Relaxed structures: Zn0.9375Mg0.0625Se/In0.125Al0.875P on GaAs0.4375P0.5625(110)

Each layer is strained to the substrate's lattice, and an alloy is one quasirandom cell.

Bulk Zn0.9375Mg0.0625Se, strained in its (110) plane (Zn0.9375Mg0.0625Se), relaxed in r2SCAN+rVV10:
{"group": "Pm", "cell": {"a": 8.173, "b": 7.821, "c": 11.06, "beta": 90.0}, "sites": [["Mg", "1b", 0.1249, 0.5, 0.2457], ["Se", "1a", 0.3749, 0, 0.1273], ["Se", "1a", 0.3755, 0, 0.6285], ["Se", "1a", 0.8745, 0, 0.6285], ["Se", "1a", 0.8752, 0, 0.1273], ["Se", "1b", 0.3751, 0.5, 0.6275], ["Se", "1b", 0.383, 0.5, 0.1225], ["Se", "1b", 0.8669, 0.5, 0.1225], ["Se", "1b", 0.875, 0.5, 0.6275], ["Se", "2c", 0.125, 0.2445, 0.3817], ["Se", "2c", 0.125, 0.2499, 0.8775], ["Se", "2c", 0.625, 0.2489, 0.8754], ["Se", "2c", 0.625, 0.2499, 0.3774], ["Zn", "1a", 0.125, 0, 0.7481], ["Zn", "1a", 0.125, 0, 0.2486], ["Zn", "1a", 0.625, 0, 0.7472], ["Zn", "1a", 0.625, 0, 0.2478], ["Zn", "1b", 0.125, 0.5, 0.7481], ["Zn", "1b", 0.625, 0.5, 0.2483], ["Zn", "1b", 0.625, 0.5, 0.7477], ["Zn", "2c", 0.3764, 0.2491, 0.4993], ["Zn", "2c", 0.3769, 0.2484, 0.9965], ["Zn", "2c", 0.8732, 0.2484, 0.9965], ["Zn", "2c", 0.8736, 0.2491, 0.4993]]}

Bulk In0.125Al0.875P, strained in its (110) plane (14 Al, 2 In and 16 P atoms), relaxed in r2SCAN+rVV10:
32
Lattice="7.8206 0 0 0 11.06 0 0 0 7.7828" pbc="T T T"
P 5.864 4.151 0.973
Al 3.926 5.55 0.988
Al 7.804 5.552 0.986
P 2.053 9.591 0.973
P 5.767 9.569 0.98
Al 3.925 11.031 0.99
In 7.808 11.031 0.994
P 1.955 4.238 1.069
P 3.91 1.385 2.919
Al 1.972 2.791 2.932
Al 5.85 2.788 2.933
P 3.922 6.914 2.931
P 7.81 6.937 2.918
Al 1.97 8.272 2.935
Al 5.852 8.269 2.934
P 0.003 1.473 3.016
P 1.962 4.26 4.767
Al 3.925 11.034 4.848
Al 7.807 11.037 4.845
P 5.853 4.173 4.865
Al 3.925 5.551 4.852
Al 7.802 5.556 4.85
P 1.955 9.678 4.863
P 5.867 9.657 4.851
P 7.723 1.384 6.713
P 4.009 1.296 6.812
In 1.975 2.786 6.797
Al 5.847 2.785 6.797
P -0.001 6.915 6.809
P 3.91 6.892 6.799
Al 1.969 8.269 6.793
Al 5.851 8.265 6.791

A superlattice of the two layers (28 Al, 4 In, 2 Mg, 32 P, 32 Se and 30 Zn atoms), relaxed in r2SCAN:
128
Lattice="7.8206 0 0 0 11.06 0 0 0 31.9121" pbc="T T T"
Zn 3.926 0.035 0.921
Zn 7.805 0.034 0.947
Zn 3.92 5.641 0.917
Zn 7.811 5.64 0.907
Se 5.864 4.114 0.998
Se 1.955 9.619 1.008
Se 5.866 9.588 1.009
Se 1.956 4.202 1.131
Se 0.007 1.313 3.036
Se 3.904 1.309 3.023
Zn 5.865 2.733 3.043
Zn 1.957 2.74 3.075
Se 3.915 6.837 3.068
Se 7.816 6.836 3.061
Zn 1.956 8.257 3.063
Zn 5.866 8.254 3.053
Se 5.865 9.67 5.016
Zn 0.015 0.002 5.084
Zn 3.896 0.005 5.081
Se 1.956 4.053 5.114
Se 5.865 4.063 5.091
Zn 0.007 5.484 5.092
Zn 3.904 5.484 5.094
Se 1.956 9.61 5.099
Se 0.001 1.307 7.143
Zn 5.865 2.735 7.145
Se 0.039 6.791 7.146
Se 3.872 6.792 7.144
Zn 1.956 8.258 7.142
Mg 5.866 8.296 7.122
Se 3.91 1.304 7.151
Zn 1.956 2.733 7.158
Se 1.957 4.06 9.202
Se 5.865 4.066 9.195
Zn 0.006 5.487 9.202
Zn 3.906 5.489 9.198
Se 1.956 9.595 9.191
Se 5.865 9.645 9.241
Zn 0.012 11.038 9.189
Zn 3.899 11.044 9.209
Se 0.008 1.316 11.212
Zn 1.957 2.732 11.234
Zn 5.864 2.728 11.241
Se 0 6.834 11.242
Se 3.911 6.841 11.23
Zn 1.954 8.267 11.245
Zn 5.867 8.263 11.229
Se 3.903 1.309 11.255
Zn 3.903 5.467 13.236
Se 5.869 9.637 13.223
Zn 0.019 11.035 13.235
Se 1.962 4.048 13.267
Se 5.86 4.06 13.282
Zn 0.009 5.464 13.26
Se 1.956 9.577 13.305
Zn 3.897 11.032 13.296
Se 0 1.413 15.202
Se 0.056 6.787 15.338
Se 3.86 6.754 15.32
Se 3.909 1.333 15.354
Zn 1.963 2.856 15.419
Zn 5.857 2.857 15.435
Zn 1.975 8.324 15.429
Mg 5.851 8.296 15.351
P 1.953 4.162 17.336
P 2.059 9.635 17.336
Al 3.903 0.008 17.417
P 5.866 4.176 17.355
Al 0.008 5.489 17.406
Al 3.901 5.482 17.401
P 5.755 9.679 17.377
In 0.004 11.049 17.413
P 3.901 1.447 19.302
Al 1.967 2.839 19.28
Al 5.846 2.835 19.306
P 3.916 6.954 19.261
P 7.812 6.982 19.251
Al 1.969 8.319 19.286
Al 5.848 8.328 19.274
P 0.001 1.532 19.392
P 1.959 4.32 21.107
Al 3.927 0.01 21.209
Al 7.802 0.015 21.21
P 5.852 4.228 21.231
Al 3.925 5.608 21.201
Al 7.799 5.614 21.198
P 1.954 9.719 21.221
P 5.865 9.687 21.216
P 7.721 1.428 23.076
In 1.975 2.834 23.134
P 4.011 1.345 23.161
Al 5.848 2.834 23.154
P 3.909 6.942 23.154
P 7.82 6.965 23.16
Al 1.968 8.318 23.151
Al 5.851 8.313 23.156
Al 3.925 0.024 25.122
P 5.866 4.2 25.111
Al 3.925 5.595 25.121
Al 7.806 5.599 25.113
P 2.054 9.643 25.112
P 5.767 9.622 25.122
In 7.81 0.026 25.153
P 1.955 4.283 25.198
P 3.91 1.442 27.042
P 7.812 6.983 27.04
Al 5.85 2.842 27.072
Al 1.974 2.85 27.071
P 3.922 6.951 27.068
Al 1.973 8.316 27.067
Al 5.851 8.311 27.065
P 0.004 1.531 27.179
P 1.962 4.311 28.921
Al 3.926 0.03 28.966
Al 7.805 0.033 29.012
P 5.861 4.22 29.012
Al 3.929 5.607 29.009
Al 7.804 5.61 28.975
P 1.955 9.742 28.983
P 5.867 9.717 28.968
P 4.014 1.334 30.921
In 1.951 2.734 30.868
Al 5.866 2.755 30.878
P 0.001 6.969 30.909
P 3.911 6.978 30.927
Al 1.955 8.292 30.863
Al 5.868 8.288 30.86
P 7.714 1.334 30.96
